Relaxed structures from a DFT study of Ti(CH3C(CH2)CH3)CpCl2 adsorbed on Al-terminated Al3Ti(110)

They can include metastable forms and reference structures, such as a clean host or a free molecule. Learned potentials proposed many of the starting structures, and made any amorphous part.

A slab (Al88C9Cl2H13Ti25, net moment 0.7 μB), relaxed in rev-vdW-DF2 with the first 64 atoms held:
137
Lattice="13.8447 0 0 -3.1364 13.4847 0 0 0 27.5" pbc="T T F"
Al 2.4 0.843 6
Al 9.322 0.843 6
Al 0.277 2.528 6
Al 7.2 2.528 6
Al 5.077 4.214 6
Al 11.999 4.214 6
Al 2.954 5.9 6
Al 9.877 5.9 6
Al 0.832 7.585 6
Al 7.754 7.585 6
Al -1.291 9.271 6
Al 5.631 9.271 6
Al 3.509 10.956 6
Al 10.431 10.956 6
Al 1.386 12.642 6
Al 8.309 12.642 6
Al 0 0 7.355
Ti 6.922 0 7.355
Al 4.8 1.686 7.355
Ti 11.722 1.686 7.355
Ti 2.677 3.371 7.355
Al 9.599 3.371 7.355
Al 0.554 5.057 7.355
Ti 7.477 5.057 7.355
Ti -1.568 6.742 7.355
Al 5.354 6.742 7.355
Ti 3.232 8.428 7.355
Al 10.154 8.428 7.355
Al 1.109 10.114 7.355
Ti 8.031 10.114 7.355
Ti -1.014 11.799 7.355
Al 5.909 11.799 7.355
Al 2.4 0.843 8.71
Al 9.322 0.843 8.71
Al 0.277 2.528 8.71
Al 7.2 2.528 8.71
Al 5.077 4.214 8.71
Al 11.999 4.214 8.71
Al 2.954 5.9 8.71
Al 9.877 5.9 8.71
Al 0.832 7.585 8.71
Al 7.754 7.585 8.71
Al -1.291 9.271 8.71
Al 5.631 9.271 8.71
Al 3.509 10.956 8.71
Al 10.431 10.956 8.71
Al 1.386 12.642 8.71
Al 8.309 12.642 8.71
Ti 0 0 10.066
Al 6.922 0 10.066
Ti 4.8 1.686 10.066
Al 11.722 1.686 10.066
Al 2.677 3.371 10.066
Ti 9.599 3.371 10.066
Ti 0.554 5.057 10.066
Al 7.477 5.057 10.066
Al -1.568 6.742 10.066
Ti 5.354 6.742 10.066
Al 3.232 8.428 10.066
Ti 10.154 8.428 10.066
Ti 1.109 10.114 10.066
Al 8.031 10.114 10.066
Al -1.014 11.799 10.066
Ti 5.909 11.799 10.066
Al 2.405 0.843 11.415
Al 9.326 0.845 11.378
Al 0.281 2.526 11.413
Al 7.2 2.538 11.427
Al 5.078 4.218 11.416
Al 11.998 4.21 11.379
Al 2.947 5.9 11.396
Al 9.867 5.897 11.428
Al 0.826 7.586 11.416
Al 7.751 7.583 11.417
Al -1.294 9.267 11.416
Al 5.63 9.278 11.396
Al 3.506 10.961 11.416
Al 10.432 10.952 11.415
Al 1.389 12.646 11.416
Al 8.312 12.638 11.413
Ti 6.945 0.02 12.781
Ti 11.732 1.677 12.77
Ti 2.686 3.378 12.782
Ti 7.449 5.078 12.82
Ti 12.262 6.716 12.782
Ti 3.223 8.435 12.781
Ti 8.026 10.103 12.783
Ti -1.01 11.796 12.783
Al 9.601 3.37 12.929
Al 0.562 5.059 12.947
Al 5.323 6.768 12.904
Al 5.909 11.791 12.948
Al 4.828 1.713 12.994
Al 10.134 8.394 12.997
Al 1.106 10.116 12.974
Al -3.126 13.477 12.968
Al 9.357 0.808 14.003
Al 12.042 4.188 14.005
Al 2.925 5.907 14.028
Al 5.618 9.297 14.028
Al 2.413 0.839 14.062
Al 0.302 2.515 14.062
Al 5.063 4.25 14.062
Al 0.81 7.584 14.063
Al 7.718 7.589 14.064
Al -1.298 9.256 14.065
Al 10.438 10.944 14.063
Al 3.506 10.978 14.064
Al 8.327 12.621 14.061
Al 1.4 12.652 14.065
Al 7.229 2.531 14.172
Al 9.88 5.867 14.178
Ti 7.334 5.168 15.825
H 4.931 7.07 15.831
Cl 7.639 2.746 16.423
Cl 9.768 5.38 16.432
H 11.073 2.204 16.522
C 5.578 6.563 16.546
H 4.487 4.638 16.932
H 7.198 8.073 16.915
C 5.346 5.28 17.117
C 6.776 7.089 17.107
H 9.386 0.278 17.15
H 12.282 1.438 17.553
C 11.438 2.149 17.564
H 11.815 3.141 17.847
C 6.394 5.028 18.044
C 7.268 6.135 18.038
C 9.797 0.313 18.176
H 7.457 13.035 18.215
C 10.346 1.677 18.478
H 6.521 4.124 18.634
H 8.178 6.228 18.623
H 9 0.023 18.874
C 9.879 2.43 19.483
H 10.287 3.421 19.686
H 9.077 2.076 20.134

A slab (Al88C9Cl2H13Ti25), relaxed in rev-vdW-DF2 with the first 64 atoms held:
137
Lattice="13.8447 0 0 -3.1364 13.4847 0 0 0 27.5" pbc="T T F"
Al 2.4 0.843 6
Al 9.322 0.843 6
Al 0.277 2.528 6
Al 7.2 2.528 6
Al 5.077 4.214 6
Al 11.999 4.214 6
Al 2.954 5.9 6
Al 9.877 5.9 6
Al 0.832 7.585 6
Al 7.754 7.585 6
Al -1.291 9.271 6
Al 5.631 9.271 6
Al 3.509 10.956 6
Al 10.431 10.956 6
Al 1.386 12.642 6
Al 8.309 12.642 6
Al 0 0 7.355
Ti 6.922 0 7.355
Al 4.8 1.686 7.355
Ti 11.722 1.686 7.355
Ti 2.677 3.371 7.355
Al 9.599 3.371 7.355
Al 0.554 5.057 7.355
Ti 7.477 5.057 7.355
Ti -1.568 6.742 7.355
Al 5.354 6.742 7.355
Ti 3.232 8.428 7.355
Al 10.154 8.428 7.355
Al 1.109 10.114 7.355
Ti 8.031 10.114 7.355
Ti -1.014 11.799 7.355
Al 5.909 11.799 7.355
Al 2.4 0.843 8.71
Al 9.322 0.843 8.71
Al 0.277 2.528 8.71
Al 7.2 2.528 8.71
Al 5.077 4.214 8.71
Al 11.999 4.214 8.71
Al 2.954 5.9 8.71
Al 9.877 5.9 8.71
Al 0.832 7.585 8.71
Al 7.754 7.585 8.71
Al -1.291 9.271 8.71
Al 5.631 9.271 8.71
Al 3.509 10.956 8.71
Al 10.431 10.956 8.71
Al 1.386 12.642 8.71
Al 8.309 12.642 8.71
Ti 0 0 10.066
Al 6.922 0 10.066
Ti 4.8 1.686 10.066
Al 11.722 1.686 10.066
Al 2.677 3.371 10.066
Ti 9.599 3.371 10.066
Ti 0.554 5.057 10.066
Al 7.477 5.057 10.066
Al -1.568 6.742 10.066
Ti 5.354 6.742 10.066
Al 3.232 8.428 10.066
Ti 10.154 8.428 10.066
Ti 1.109 10.114 10.066
Al 8.031 10.114 10.066
Al -1.014 11.799 10.066
Ti 5.909 11.799 10.066
Al 2.406 0.838 11.416
Al 9.327 0.842 11.431
Al 0.287 2.524 11.371
Al 7.202 2.534 11.388
Al 5.076 4.216 11.415
Al 2.952 5.902 11.417
Al 9.874 5.9 11.383
Al 0.829 7.583 11.421
Al 7.754 7.59 11.415
Al -1.289 9.267 11.418
Al 5.632 9.276 11.416
Al 3.512 10.961 11.418
Al 10.436 10.953 11.416
Al 1.393 12.642 11.417
Al 8.314 12.639 11.396
Al 11.989 4.199 11.461
Ti 11.744 1.653 12.738
Ti 6.938 0.025 12.783
Ti 2.686 3.376 12.774
Ti 7.477 5.064 12.778
Ti 12.26 6.732 12.792
Ti 3.233 8.434 12.783
Ti 8.033 10.118 12.78
Ti -1.002 11.794 12.781
Al 9.615 3.358 12.925
Al 4.797 1.685 12.959
Al 0.535 5.043 13.015
Al 5.352 6.75 12.966
Al 10.159 8.445 12.954
Al 1.115 10.115 12.972
Al 5.927 11.834 13.004
Al -3.115 13.467 12.951
Al 0.315 2.507 13.979
Al 7.179 2.537 14.022
Al 9.865 5.937 14.009
Al 8.344 12.648 14.024
Al 2.417 0.835 14.064
Al 5.075 4.226 14.066
Al 2.952 5.907 14.065
Al 0.829 7.584 14.07
Al 7.745 7.6 14.064
Al -1.286 9.262 14.068
Al 5.628 9.279 14.062
Al 3.518 10.975 14.067
Al 10.444 10.953 14.069
Al 1.405 12.647 14.065
Al 9.365 0.884 14.219
Al 11.976 4.192 14.243
H 11.728 2.466 15.949
H 10.313 3.602 16.097
C 11.414 3.516 16.174
Cl 9.258 1.124 16.605
H -0.059 5.112 16.645
H 0.221 3.403 17.027
H -0.205 1.156 17.053
H 11.671 6.247 17.14
H 8.475 12.899 17.242
C 12.014 4.126 17.384
C -0.324 4.301 17.354
H 10.242 5.373 17.754
C 11.338 5.424 17.806
C 12.967 1.058 17.904
C 11.908 0.127 18.008
Ti 10.953 2.329 18.045
H 0.067 4.603 18.339
H 11.613 5.702 18.835
C 12.984 1.843 19.094
C 11.257 0.331 19.249
H -0.149 2.623 19.337
Cl 9.39 3.215 19.383
H 7.233 13.294 19.598
C 11.932 1.382 19.927
H 11.66 1.792 20.895

A slab (Al88C9Cl2H13Ti25, net moment 0.8 μB), relaxed in rev-vdW-DF2 with the first 64 atoms held:
137
Lattice="13.8447 0 0 -3.1364 13.4847 0 0 0 27.5" pbc="T T F"
Al 2.4 0.843 6
Al 9.322 0.843 6
Al 0.277 2.528 6
Al 7.2 2.528 6
Al 5.077 4.214 6
Al 11.999 4.214 6
Al 2.954 5.9 6
Al 9.877 5.9 6
Al 0.832 7.585 6
Al 7.754 7.585 6
Al -1.291 9.271 6
Al 5.631 9.271 6
Al 3.509 10.956 6
Al 10.431 10.956 6
Al 1.386 12.642 6
Al 8.309 12.642 6
Al 0 0 7.355
Ti 6.922 0 7.355
Al 4.8 1.686 7.355
Ti 11.722 1.686 7.355
Ti 2.677 3.371 7.355
Al 9.599 3.371 7.355
Al 0.554 5.057 7.355
Ti 7.477 5.057 7.355
Ti -1.568 6.742 7.355
Al 5.354 6.742 7.355
Ti 3.232 8.428 7.355
Al 10.154 8.428 7.355
Al 1.109 10.114 7.355
Ti 8.031 10.114 7.355
Ti -1.014 11.799 7.355
Al 5.909 11.799 7.355
Al 2.4 0.843 8.71
Al 9.322 0.843 8.71
Al 0.277 2.528 8.71
Al 7.2 2.528 8.71
Al 5.077 4.214 8.71
Al 11.999 4.214 8.71
Al 2.954 5.9 8.71
Al 9.877 5.9 8.71
Al 0.832 7.585 8.71
Al 7.754 7.585 8.71
Al -1.291 9.271 8.71
Al 5.631 9.271 8.71
Al 3.509 10.956 8.71
Al 10.431 10.956 8.71
Al 1.386 12.642 8.71
Al 8.309 12.642 8.71
Ti 0 0 10.066
Al 6.922 0 10.066
Ti 4.8 1.686 10.066
Al 11.722 1.686 10.066
Al 2.677 3.371 10.066
Ti 9.599 3.371 10.066
Ti 0.554 5.057 10.066
Al 7.477 5.057 10.066
Al -1.568 6.742 10.066
Ti 5.354 6.742 10.066
Al 3.232 8.428 10.066
Ti 10.154 8.428 10.066
Ti 1.109 10.114 10.066
Al 8.031 10.114 10.066
Al -1.014 11.799 10.066
Ti 5.909 11.799 10.066
Al 2.399 0.84 11.414
Al 9.317 0.844 11.417
Al 0.277 2.532 11.375
Al 7.196 2.525 11.418
Al 5.077 4.21 11.414
Al 11.997 4.218 11.426
Al 2.956 5.897 11.415
Al 9.879 5.906 11.396
Al 0.833 7.586 11.386
Al 7.759 7.587 11.415
Al -1.29 9.28 11.431
Al 5.635 9.268 11.412
Al 3.508 10.952 11.381
Al 10.433 10.959 11.417
Al 1.378 12.64 11.427
Al 8.3 12.641 11.395
Ti 11.719 1.689 12.77
Ti 2.672 3.363 12.779
Ti 7.48 5.053 12.781
Ti -1.553 6.757 12.787
Ti 3.241 8.42 12.771
Ti 8.039 10.121 12.783
Ti -1.039 11.823 12.819
Ti 3.772 13.458 12.781
Al 13.812 0.016 12.898
Al 1.111 10.113 12.93
Al 5.915 11.8 12.948
Al 4.782 1.653 12.991
Al 9.605 3.374 12.979
Al 0.539 5.044 12.977
Al 5.364 6.734 12.964
Al 10.188 8.465 12.998
Al 0.27 2.542 13.982
Al 9.883 5.922 14.019
Al 0.865 7.556 14.013
Al 3.548 10.928 14.011
Al 8.279 12.652 14.025
Al 9.303 0.841 14.062
Al 2.37 0.852 14.056
Al 7.193 2.511 14.067
Al 5.083 4.203 14.063
Al 11.979 4.212 14.145
Al 2.973 5.884 14.062
Al 7.764 7.585 14.061
Al 5.652 9.258 14.061
Al 10.418 10.992 14.067
Al -1.253 9.285 14.179
Al 1.391 12.611 14.176
H 13.43 0.389 15.791
Ti -1.174 11.957 15.823
Cl 1.266 12.177 16.44
Cl -0.828 9.542 16.451
C -2.921 13.37 16.524
H 11.971 2.668 16.616
H 10.469 3.762 16.614
H 0.495 5.265 16.576
H 12.177 6.801 16.552
C 11.555 3.674 16.695
H 1.859 1.373 16.896
H 9.803 11.463 16.91
C 1.414 0.401 17.095
H 0.307 3.568 17.113
C 12.321 4.726 17.077
C 10.669 12.094 17.101
H 10.656 6.109 17.178
C -0.045 4.596 17.272
C 11.749 6.092 17.283
C -2.141 11.834 18.039
C -1.252 12.93 18.036
H 0.238 4.911 18.29
H 12.016 6.476 18.282
H -2.035 10.932 18.634
H -0.345 13.014 18.627

A slab (Al88C9Cl2H13Ti25), relaxed in rev-vdW-DF2 with the first 64 atoms held:
137
Lattice="13.8447 0 0 -3.1364 13.4847 0 0 0 27.5" pbc="T T F"
Al 2.4 0.843 6
Al 9.322 0.843 6
Al 0.277 2.528 6
Al 7.2 2.528 6
Al 5.077 4.214 6
Al 11.999 4.214 6
Al 2.954 5.9 6
Al 9.877 5.9 6
Al 0.832 7.585 6
Al 7.754 7.585 6
Al -1.291 9.271 6
Al 5.631 9.271 6
Al 3.509 10.956 6
Al 10.431 10.956 6
Al 1.386 12.642 6
Al 8.309 12.642 6
Al 0 0 7.355
Ti 6.922 0 7.355
Al 4.8 1.686 7.355
Ti 11.722 1.686 7.355
Ti 2.677 3.371 7.355
Al 9.599 3.371 7.355
Al 0.554 5.057 7.355
Ti 7.477 5.057 7.355
Ti -1.568 6.742 7.355
Al 5.354 6.742 7.355
Ti 3.232 8.428 7.355
Al 10.154 8.428 7.355
Al 1.109 10.114 7.355
Ti 8.031 10.114 7.355
Ti -1.014 11.799 7.355
Al 5.909 11.799 7.355
Al 2.4 0.843 8.71
Al 9.322 0.843 8.71
Al 0.277 2.528 8.71
Al 7.2 2.528 8.71
Al 5.077 4.214 8.71
Al 11.999 4.214 8.71
Al 2.954 5.9 8.71
Al 9.877 5.9 8.71
Al 0.832 7.585 8.71
Al 7.754 7.585 8.71
Al -1.291 9.271 8.71
Al 5.631 9.271 8.71
Al 3.509 10.956 8.71
Al 10.431 10.956 8.71
Al 1.386 12.642 8.71
Al 8.309 12.642 8.71
Ti 0 0 10.066
Al 6.922 0 10.066
Ti 4.8 1.686 10.066
Al 11.722 1.686 10.066
Al 2.677 3.371 10.066
Ti 9.599 3.371 10.066
Ti 0.554 5.057 10.066
Al 7.477 5.057 10.066
Al -1.568 6.742 10.066
Ti 5.354 6.742 10.066
Al 3.232 8.428 10.066
Ti 10.154 8.428 10.066
Ti 1.109 10.114 10.066
Al 8.031 10.114 10.066
Al -1.014 11.799 10.066
Ti 5.909 11.799 10.066
Al 2.396 0.844 11.416
Al 9.319 0.838 11.418
Al 0.274 2.53 11.418
Al 7.201 2.522 11.416
Al 5.083 4.209 11.415
Al 12.001 4.217 11.421
Al 2.962 5.893 11.381
Al 9.88 5.898 11.417
Al 7.757 7.58 11.415
Al -1.292 9.274 11.373
Al 5.636 9.265 11.393
Al 3.512 10.955 11.428
Al 10.426 10.954 11.416
Al 1.381 12.639 11.389
Al 8.304 12.64 11.415
Al 0.844 7.601 11.46
Ti 3.269 8.419 12.745
Ti 11.716 1.681 12.783
Ti 2.675 3.365 12.777
Ti 7.484 5.047 12.78
Ti -1.561 6.76 12.789
Ti 8.026 10.109 12.779
Ti -1.022 11.795 12.781
Ti 3.766 13.467 12.782
Al 10.135 8.415 12.949
Al 1.126 10.104 12.919
Al 13.837 0 12.967
Al 4.799 1.691 12.957
Al 9.599 3.364 12.971
Al 0.562 5.076 13.022
Al 5.372 6.724 12.954
Al 5.877 11.771 13.002
Al 2.98 5.873 14.002
Al 5.638 9.234 14.029
Al -1.337 9.269 13.987
Al 1.377 12.662 14.016
Al 2.389 0.843 14.068
Al 9.305 0.83 14.067
Al 0.269 2.526 14.065
Al 7.199 2.511 14.064
Al 5.088 4.201 14.063
Al 11.998 4.215 14.07
Al 9.885 5.894 14.066
Al 7.761 7.572 14.067
Al 10.41 10.96 14.065
Al 8.299 12.642 14.062
Al 0.854 7.611 14.237
Al 3.478 10.912 14.214
H 0.897 9.411 15.951
H 2.418 8.409 16.051
C 1.317 8.4 16.164
Cl 3.415 10.874 16.615
H -0.961 6.678 16.707
H 1.216 5.616 17.056
H -1.286 8.361 17.148
H -0.98 10.583 17.248
H 0.955 12.427 17.338
C -0.688 7.48 17.423
C 0.809 7.717 17.375
H 2.65 6.535 17.59
C 1.563 6.438 17.716
Ti 1.829 9.541 18.052
C -0.262 10.703 18.057
C 0.748 11.689 18.11
H -1.009 7.14 18.42
H 1.372 6.125 18.754
C -0.158 9.899 19.229
Cl 3.467 8.648 19.294
C 1.491 11.502 19.303
H -0.807 9.074 19.501
H 2.368 12.068 19.604
C 0.919 10.405 20.003
H 1.274 9.998 20.945

A slab (Al88C9Cl2H13Ti25), relaxed in rev-vdW-DF2 with the first 64 atoms held:
137
Lattice="13.8447 0 0 -3.1364 13.4847 0 0 0 27.5" pbc="T T F"
Al 2.4 0.843 6
Al 9.322 0.843 6
Al 0.277 2.528 6
Al 7.2 2.528 6
Al 5.077 4.214 6
Al 11.999 4.214 6
Al 2.954 5.9 6
Al 9.877 5.9 6
Al 0.832 7.585 6
Al 7.754 7.585 6
Al -1.291 9.271 6
Al 5.631 9.271 6
Al 3.509 10.956 6
Al 10.431 10.956 6
Al 1.386 12.642 6
Al 8.309 12.642 6
Al 0 0 7.355
Ti 6.922 0 7.355
Al 4.8 1.686 7.355
Ti 11.722 1.686 7.355
Ti 2.677 3.371 7.355
Al 9.599 3.371 7.355
Al 0.554 5.057 7.355
Ti 7.477 5.057 7.355
Ti -1.568 6.742 7.355
Al 5.354 6.742 7.355
Ti 3.232 8.428 7.355
Al 10.154 8.428 7.355
Al 1.109 10.114 7.355
Ti 8.031 10.114 7.355
Ti -1.014 11.799 7.355
Al 5.909 11.799 7.355
Al 2.4 0.843 8.71
Al 9.322 0.843 8.71
Al 0.277 2.528 8.71
Al 7.2 2.528 8.71
Al 5.077 4.214 8.71
Al 11.999 4.214 8.71
Al 2.954 5.9 8.71
Al 9.877 5.9 8.71
Al 0.832 7.585 8.71
Al 7.754 7.585 8.71
Al -1.291 9.271 8.71
Al 5.631 9.271 8.71
Al 3.509 10.956 8.71
Al 10.431 10.956 8.71
Al 1.386 12.642 8.71
Al 8.309 12.642 8.71
Ti 0 0 10.066
Al 6.922 0 10.066
Ti 4.8 1.686 10.066
Al 11.722 1.686 10.066
Al 2.677 3.371 10.066
Ti 9.599 3.371 10.066
Ti 0.554 5.057 10.066
Al 7.477 5.057 10.066
Al -1.568 6.742 10.066
Ti 5.354 6.742 10.066
Al 3.232 8.428 10.066
Ti 10.154 8.428 10.066
Ti 1.109 10.114 10.066
Al 8.031 10.114 10.066
Al -1.014 11.799 10.066
Ti 5.909 11.799 10.066
Al 9.321 0.836 11.414
Al 2.398 0.851 11.409
Al 0.277 2.528 11.408
Al 7.206 2.524 11.406
Al 5.086 4.212 11.401
Al 12.004 4.216 11.415
Al 2.957 5.897 11.395
Al 9.885 5.898 11.41
Al 0.833 7.597 11.385
Al 7.762 7.578 11.383
Al 5.633 9.263 11.41
Al 3.499 10.96 11.39
Al 10.424 10.963 11.399
Al 1.375 12.649 11.376
Al 8.301 12.639 11.415
Al -1.292 9.275 11.462
Ti -1.556 6.733 12.741
Ti 11.717 1.681 12.776
Ti 2.692 3.399 12.762
Ti 7.491 5.043 12.769
Ti 3.229 8.433 12.8
Ti 8.017 10.084 12.787
Ti -1.032 11.819 12.761
Ti 3.761 13.47 12.774
Al 5.37 6.718 12.913
Al 1.071 10.123 12.901
Al 13.825 0.003 12.964
Al 4.797 1.71 12.966
Al 9.608 3.359 12.965
Al 0.564 5.064 12.979
Al 10.195 8.438 12.978
Al 5.883 11.761 13.023
Al 2.37 0.865 14.047
Al 0.274 2.532 14.049
Al 7.22 2.512 14.046
Al 7.8 7.546 14.007
Al 10.403 10.97 14.041
Al 1.329 12.685 13.997
Al 9.314 0.827 14.063
Al 5.097 4.191 14.128
Al 12.007 4.212 14.062
Al 2.978 5.875 14.132
Al 9.907 5.883 14.054
Al 0.826 7.593 14.088
Al 5.641 9.211 14.139
Al 3.474 11 14.095
Al 8.294 12.633 14.064
Al -1.309 9.303 14.245
Ti 3.027 8.397 15.463
C 0.741 8.055 16.155
C -0.595 8.857 16.175
C 3.329 5.916 16.342
C 4.649 5.273 16.42
H 5.594 5.811 16.433
H 12.032 7.041 16.386
Cl 5.316 8.537 16.396
Cl 2.932 10.681 16.359
H 0.231 10.892 16.379
H 0.548 7.028 16.517
C 2.372 4.836 16.596
H 1.29 4.959 16.636
C 4.46 3.91 16.66
H 5.253 3.178 16.812
C 3.055 3.65 16.759
H 2.607 2.671 16.916
C -1.675 8.021 16.871
H 1.43 8.483 16.93
H 11.193 8.534 16.865
C -0.45 10.2 16.894
H 3.207 6.832 16.959
H -1.427 10.703 16.976
H -1.4 7.841 17.93
H -0.06 10.05 17.922
